Relaxed point defects in Nb4N5 (I4/m)

Each is one defect in a periodic cell, named by the atoms that it adds and removes. Nearby atoms may have rearranged, and its site needn't be the most stable one. Unless it was free, the lattice is the bulk crystal's, which may come from another functional.

Nd in place of one Nb atom (N40Nb31Nd), relaxed in r2SCAN:
72
Lattice="-6.8792 6.8792 0 -6.8792 -6.8792 0 6.8792 0 8.5596" pbc="T T T"
Nd -6.129 -4.884 0
N -8.376 -4.046 0
N -5.526 -2.623 0
Nb -7.596 -1.949 0
N -9.677 -1.361 0
N -2.812 -1.354 0
Nb -11.805 -0.808 0
Nb -4.936 -0.661 0
N -6.866 0 0
Nb -1.953 0.639 0
Nb -8.852 0.7 0
N -10.838 1.202 0
N -4.06 1.376 0
Nb -6.16 1.966 0
N -8.23 2.745 0
N -5.558 4.045 0
Nb -7.627 4.857 0
N -6.91 6.723 0
N -7.523 -2.113 2.141
N -0.646 -2.142 2.143
Nb -9.605 -1.49 2.132
Nb -2.699 -1.478 2.132
N -4.751 -0.62 2.131
N -8.961 0.612 2.135
N -2.112 0.642 2.139
Nb -4.159 1.479 2.112
N -6.243 2.131 2.123
Nb -1.519 2.739 2.127
Nb -5.392 4.16 2.142
N -4.757 6.242 2.146
Nb -4.086 -5.383 2.212
N -3.446 -3.419 2.155
Nb -5.388 -2.676 2.198
Nb -8.384 2.713 2.152
N -3.46 3.444 2.158
N -6.206 -4.67 2.311
N -4.086 -5.549 4.303
N -1.324 -4.078 4.278
N -5.557 -2.796 4.306
Nb -7.602 -1.963 4.287
Nb -0.723 -1.963 4.273
N -2.8 -1.309 4.281
Nb -4.931 -0.712 4.288
Nb 1.948 -0.712 4.271
N -6.892 -0.013 4.279
N -0.012 -0.013 4.281
Nb -8.844 0.729 4.266
Nb -1.964 0.729 4.294
N -4.086 1.33 4.257
Nb -6.167 1.918 4.252
Nb 0.712 1.918 4.308
N -1.324 2.801 4.281
N -5.557 4.084 4.253
N -2.8 5.571 4.279
N -6.206 2.209 6.248
Nb -4.086 1.496 6.348
N -2.112 -6.237 6.42
Nb -1.519 -4.14 6.433
N -3.46 -3.435 6.402
Nb -5.392 -2.719 6.418
Nb 1.491 -2.676 6.361
N -0.643 -2.113 6.419
Nb -2.726 -1.49 6.428
N -4.757 -0.637 6.414
N 2.128 -0.62 6.429
N -2.082 0.612 6.425
Nb 2.721 1.479 6.448
N 0.636 2.131 6.436
Nb -1.505 2.713 6.407
N -3.446 3.46 6.404
N -0.646 4.737 6.416
Nb -2.699 5.402 6.427
